Relaxed surfaces of Ca2Rh3Zn (R-3m)

Miller indices refer to the conventional cell with roughly a = 5.5 Å, c = 12.6 Å. A slab's termination, or an adsorbate's site, needn't be the most stable one. Unless it was free, the lattice is the bulk crystal's, which may come from another functional.

A (0001) slab (8 Ca, 12 Rh and 4 Zn atoms), relaxed in RPBE:
24
Lattice="5.5296 0 0 0 9.5776 0 0 0 23.499" pbc="T T F"
Zn 0 9.568 7.601
Ca 2.765 1.674 8.046
Ca 0 6.297 8.066
Rh 0 1.665 9.541
Rh 1.414 3.998 9.643
Rh 4.116 3.998 9.643
Rh 2.765 6.357 9.618
Rh 1.409 8.736 9.577
Rh 4.12 8.736 9.577
Ca 0 6.371 11.236
Ca 2.765 1.604 11.278
Zn 0 3.214 11.749
Zn 2.765 7.96 11.75
Ca 0 9.57 12.221
Ca 2.765 4.803 12.263
Rh 1.355 2.438 13.922
Rh 4.174 2.438 13.922
Rh 0 4.816 13.881
Rh 1.351 7.176 13.856
Rh 4.179 7.176 13.856
Rh 2.765 9.508 13.958
Ca 2.765 4.877 15.433
Ca 0 9.5 15.453
Zn 2.765 1.606 15.898

A (0001) slab with N added as an adsorbate (8 Ca, 1 N, 12 Rh and 4 Zn atoms), relaxed in RPBE with the first 15 atoms held:
25
Lattice="5.5296 0 0 0 9.5776 0 0 0 23.499" pbc="T T F"
Zn 0 9.568 6.351
Ca 2.765 1.674 6.796
Ca 0 6.297 6.816
Rh 0 1.665 8.291
Rh 1.409 8.736 8.327
Rh 4.12 8.736 8.327
Rh 1.414 3.998 8.393
Rh 4.116 3.998 8.393
Rh 2.765 6.357 8.368
Ca 2.765 1.604 10.028
Ca 0 6.371 9.986
Zn 0 3.214 10.499
Zn 2.765 7.96 10.5
Ca 2.765 4.803 11.013
Ca 0 9.57 10.971
Rh 1.41 2.453 12.67
Rh 4.127 2.452 12.669
Rh 0.005 4.727 12.711
Rh 1.405 7.211 12.701
Rh 4.122 7.213 12.699
Rh 2.766 9.514 12.706
N 5.526 6.356 13.737
Ca 0.002 0.026 14.214
Ca 2.782 4.866 14.238
Zn 2.768 1.614 14.683

A (0001) slab with N added as an adsorbate (8 Ca, 1 N, 12 Rh and 4 Zn atoms), relaxed in RPBE with the first 15 atoms held:
25
Lattice="5.5296 0 0 0 9.5776 0 0 0 23.499" pbc="T T F"
Zn 0 9.568 6.351
Ca 2.765 1.674 6.796
Ca 0 6.297 6.816
Rh 0 1.665 8.291
Rh 1.409 8.736 8.327
Rh 4.12 8.736 8.327
Rh 1.414 3.998 8.393
Rh 4.116 3.998 8.393
Rh 2.765 6.357 8.368
Ca 2.765 1.604 10.028
Ca 0 6.371 9.986
Zn 0 3.214 10.499
Zn 2.765 7.96 10.5
Ca 2.765 4.803 11.013
Ca 0 9.57 10.971
Rh 0 4.849 12.65
Rh 4.167 2.45 12.671
Rh 1.36 2.451 12.672
Rh 1.341 7.176 12.687
Rh 4.187 7.176 12.688
Rh 2.763 0.056 12.824
N 2.763 7.911 13.748
Ca 5.529 0.096 14.24
Ca 2.765 4.97 14.219
Zn 2.764 1.839 14.742

A (0001) slab (16 Ca, 24 Rh and 8 Zn atoms), relaxed in r2SCAN:
48
Lattice="5.4353 0 0 0 9.4142 0 0 0 31.5558" pbc="T T F"
Zn 0 9.407 7.609
Ca 2.718 1.659 7.967
Ca 0 6.213 8.03
Rh 0 1.636 9.487
Rh 1.39 8.597 9.528
Rh 4.045 8.597 9.528
Rh 1.383 3.946 9.583
Rh 4.052 3.946 9.583
Rh 2.718 6.248 9.592
Ca 2.718 1.577 11.116
Ca 0 6.268 11.15
Zn 0 3.151 11.609
Zn 2.718 7.829 11.624
Ca 0 0.002 12.097
Ca 2.718 4.709 12.169
Rh 1.352 2.353 13.704
Rh 4.083 2.353 13.704
Rh 0 4.704 13.725
Rh 1.354 7.069 13.724
Rh 4.081 7.069 13.724
Rh 2.718 9.409 13.701
Ca 0 9.413 15.243
Ca 2.718 4.712 15.267
Zn 2.718 1.57 15.764
Zn 0 6.275 15.792
Ca 0 3.133 16.289
Ca 2.718 7.846 16.313
Rh 1.364 0.776 17.832
Rh 4.072 0.776 17.832
Rh 2.718 3.141 17.83
Rh 1.365 5.493 17.852
Rh 4.07 5.493 17.852
Rh 0 7.85 17.855
Ca 0 3.136 19.387
Ca 2.718 7.843 19.459
Zn 0 0.016 19.932
Zn 2.718 4.694 19.947
Ca 2.718 1.577 20.406
Ca 0 6.268 20.44
Rh 0 1.598 21.964
Rh 1.334 3.899 21.973
Rh 4.101 3.899 21.973
Rh 1.327 8.663 22.028
Rh 4.108 8.663 22.028
Rh 2.718 6.209 22.069
Ca 2.718 1.632 23.525
Ca 0 6.186 23.589
Zn 2.718 7.853 23.946

A (0001) slab (8 Ca, 12 Rh and 4 Zn atoms), relaxed in r2SCAN with the first 10 atoms held:
24
Lattice="5.4353 0 0 -2.7176 4.7071 0 0 0 31.0426" pbc="T T F"
Ca 0 0 12.157
Rh 2.718 0 13.711
Rh -1.359 2.354 13.711
Rh 1.359 2.354 13.711
Ca 0 0 15.265
Zn 2.718 1.569 15.778
Ca 0 3.138 16.291
Rh 1.359 0.785 17.845
Rh 4.076 0.785 17.845
Rh 2.718 3.138 17.845
Zn 0 0 7.615
Ca 2.718 1.569 7.929
Rh 0 1.587 9.555
Rh -1.343 3.914 9.555
Rh 1.343 3.914 9.555
Ca 2.718 1.569 11.117
Zn 0 3.138 11.629
Ca 0 3.138 19.412
Zn 0 0 19.958
Ca 2.718 1.569 20.404
Rh 0 1.583 22.003
Rh -1.347 3.916 22.003
Rh 1.347 3.916 22.003
Ca 2.718 1.569 23.483

A (10-11) slab (16 Ca, 24 Rh and 8 Zn atoms), relaxed in r2SCAN:
48
Lattice="5.1901 0 0 -0.502 9.2612 0 0 0 32.6231" pbc="T T F"
Rh 3.351 5.291 7.699
Ca 0.809 3.813 7.964
Ca 3.305 8.3 8.094
Zn 2.305 1.42 9.655
Rh 4.914 1.392 9.739
Rh 3.465 3.705 9.689
Rh 2.057 6.078 9.742
Zn 4.681 6.064 9.698
Rh 0.661 8.401 9.791
Ca 0.863 3.709 11.329
Ca 3.194 8.355 11.398
Rh 3.555 2.141 11.888
Rh 0.646 6.824 11.923
Ca 3.321 5.227 12.449
Ca 0.995 0.615 12.477
Rh 3.505 0.57 14.134
Rh 2.097 2.873 14.1
Zn 4.69 2.881 14.092
Rh 0.659 5.2 14.112
Zn 1.839 7.51 14.118
Rh 4.432 7.499 14.144
Ca 0.851 0.525 15.769
Ca 3.196 5.152 15.751
Rh 0.674 3.6 16.297
Rh 3.01 8.234 16.327
Ca 3.335 2.048 16.855
Ca 0.488 6.682 16.872
Rh 0.682 2.003 18.489
Zn 1.845 4.324 18.505
Rh 4.442 4.335 18.479
Rh 3.025 6.634 18.511
Rh 1.587 8.961 18.523
Zn 4.184 8.953 18.531
Ca 3.192 1.958 20.146
Ca 0.363 6.607 20.174
Rh 0.631 0.432 20.735
Rh 3.038 5.01 20.7
Ca 0.491 3.479 21.225
Ca 2.821 8.125 21.294
Rh 3.023 3.433 22.832
Rh 4.462 1.181 22.884
Rh 1.627 5.756 22.881
Zn 4.193 5.77 22.926
Rh 0.219 8.129 22.934
Zn 1.881 1.153 22.968
Ca 0.379 3.534 24.529
Ca 2.875 8.021 24.659
Rh 0.333 6.543 24.924

A (01-12) slab (16 Ca, 24 Rh and 8 Zn atoms), relaxed in r2SCAN:
48
Lattice="5.1901 0 0 0 10.8706 0 0 0 30.017" pbc="T T F"
Rh 0.266 8.153 7.697
Zn 2.919 8.153 7.658
Ca 4.342 5.454 8.29
Ca 4.342 10.851 8.29
Rh 1.684 6.736 9.392
Rh 1.684 9.57 9.392
Rh 1.744 1.433 9.491
Rh 1.744 4.002 9.491
Ca 4.334 8.153 10.338
Ca 4.395 2.718 10.373
Zn 0.518 0.022 11.248
Rh 3.147 0.024 11.203
Zn 0.518 5.413 11.248
Rh 3.147 5.411 11.203
Ca 1.888 2.718 12.229
Ca 1.862 8.153 12.184
Rh 4.518 6.776 13.132
Rh 4.518 9.53 13.132
Rh 4.539 1.348 13.163
Rh 4.539 4.087 13.163
Ca 2.001 5.44 14.065
Ca 2.001 10.866 14.065
Rh 0.754 2.718 15.033
Zn 3.349 2.718 15.026
Rh 0.752 8.153 14.984
Zn 3.347 8.153 14.991
Ca 4.695 0.005 15.952
Ca 4.695 5.43 15.952
Rh 2.178 1.34 16.884
Rh 2.178 4.095 16.884
Rh 2.157 6.783 16.854
Rh 2.157 9.523 16.854
Ca 4.834 2.718 17.833
Ca 4.808 8.153 17.788
Zn 0.988 5.457 18.769
Rh 3.549 5.46 18.814
Zn 0.988 10.849 18.769
Rh 3.549 10.846 18.814
Ca 2.301 8.153 19.644
Ca 2.362 2.718 19.679
Rh 4.952 6.869 20.526
Rh 4.952 9.437 20.526
Rh 5.012 1.301 20.625
Rh 5.012 4.135 20.625
Ca 2.354 0.019 21.727
Ca 2.354 5.416 21.727
Rh 1.24 2.718 22.32
Zn 3.778 2.718 22.359

A (11-23) slab (20 Ca, 30 Rh and 10 Zn atoms), relaxed in r2SCAN:
60
Lattice="9.2748 0 0 2.6234 10.0432 0 0 0 26.3744" pbc="T T F"
Rh 3.477 5.524 7.784
Ca 8.021 4.171 8.219
Ca 9.373 9.067 8.206
Rh 9.045 1.139 8.709
Zn 4.53 1.177 8.732
Ca 2.088 3.173 8.736
Zn 5.742 6.253 8.693
Ca 3.501 8.295 8.655
Rh 5.037 3.744 8.806
Rh 10.507 6.133 8.785
Rh 6.486 8.798 8.822
Rh 6.775 1.847 9.688
Rh 8.047 6.827 9.677
Ca 2.13 0.445 10.667
Ca 3.432 5.498 10.659
Rh 4.327 2.523 10.937
Zn 8.982 2.476 10.889
Rh 9.661 4.934 10.867
Zn 10.29 7.51 10.891
Rh 10.994 9.974 10.864
Rh 5.674 7.579 10.953
Ca 6.579 4.55 11.203
Ca 7.922 9.573 11.215
Rh 1.96 3.123 11.988
Rh 3.286 8.153 12.013
Ca 6.66 1.714 12.887
Ca 7.971 6.736 12.888
Rh 3.56 1.233 13.187
Zn 4.209 3.741 13.176
Rh 8.832 3.76 13.191
Rh 4.872 6.255 13.187
Rh 10.187 8.749 13.184
Zn 5.535 8.769 13.199
Ca 0.461 0.753 13.487
Ca 1.773 5.774 13.486
Rh 6.457 4.357 14.361
Rh 7.784 9.387 14.387
Ca 1.822 2.937 15.16
Ca 3.165 7.959 15.171
Rh 4.07 4.931 15.422
Rh 5.417 9.987 15.437
Rh 8.024 2.536 15.51
Zn 8.728 5 15.483
Rh 9.358 7.576 15.507
Zn 10.037 10.034 15.486
Ca 4.99 2.022 15.708
Ca 6.312 7.011 15.715
Rh 0.346 0.62 16.686
Rh 1.697 5.683 16.697
Zn 2.59 1.29 17.643
Rh 3.257 3.712 17.552
Rh 8.511 6.377 17.59
Rh 4.707 8.766 17.569
Ca 7.655 9.336 17.638
Rh 7.351 1.327 17.666
Ca 6.243 4.215 17.72
Zn 4.001 6.257 17.682
Ca 9.645 3.443 18.168
Ca 10.998 8.339 18.155
Rh 6.267 6.985 18.59
